Trigonal ScZn3GaS6 from first principles

ScZn3GaS6 was derived from ScZn3GaO6 (R3m; itself a constructed crystal) by replacing O by S.

How was it computed?
We optimised the atoms and lattice with plane-wave r2SCAN in our DFT code, keeping the symmetry. For comparison we relaxed it with the hybrid HSE06 (our DFT code) and PBEsol (our DFT code).

Computing times, on virtual CPUs of a shared AMD EPYC server
Method | k-points | One run
r2SCAN (our DFT code) | 7×7×7 | 2 min on 1 CPU
r2SCAN (VASP) | 7×7×7 | not given
PBEsol (our DFT code) | 7×7×7 | 80 s on 1 CPU
r2SCAN+D3(BJ) (our DFT code) | 7×7×7 | 56 s on 1 CPU
mBEEF (VASP) | 7×7×7 | not given
PBE0 (our DFT code) | 4×4×4 | 1.7 min on 2 CPUs
HSE06 (our DFT code) | 4×4×4 | 92 s on 2 CPUs
One run is the wall time to compute the 11-atom cell from scratch, at fixed geometry with those k-points, plus any analysis of its bands, orbitals and charges, which differs between methods. Semilocal runs correct the energies, forces and stresses of PBE0 (our DFT code) and HSE06 (our DFT code) for a coarse k-mesh, and a single run's time leaves them out.

The formation energy's elemental references include the S8 molecule. The HSE06 k-mesh is coarse, which can put its gap about 0.1 eV off.

Where are the atoms?
The crystal is trigonal (R3m). Its primitive cell in extended XYZ format, in Å:
11
Lattice="-3.7944 0 0 1.8972 -3.286 0 1.8972 1.0953 17.9008" pbc="T T T"
S 0 -2.191 14.193
S 0 -2.191 8.377
S 1.897 -1.095 17.287
S 1.897 -1.095 11.538
S -1.897 -1.095 5.264
S 0 0 2.507
Sc 0 -2.191 3.952
Zn 0 0 0.257
Zn 0 -2.191 10.811
Zn -1.897 -1.095 7.705
Ga 1.897 -1.095 14.952

What is known of its stability?
At 0 K, PBEsol finds no imaginary vibration at the zone centre.

What does the calculation predict?
Property | r2SCAN | HSE06 | PBEsol
Band gap (eV) | 0.05 | 0.68 | 0.13
Formation energy (eV/atom) | −1.169 | −1.131 | −0.997
Volume per atom (Å³) | 20.29 | 20.47 | 19.80
Bulk modulus (GPa) | n/a | n/a | 71
Harmonic-mean electron mass (m_e) | n/a | 0.309 | n/a
Harmonic-mean hole mass (m_e) | n/a | 0.50 | n/a

The r2SCAN gap is so narrow that the bands may be crossed or inverted. PBE0 typically makes a semiconductor's gap 0.5 eV too wide. The hybrid PBE0 in our DFT code disagrees on the band gap, giving 1.32 eV.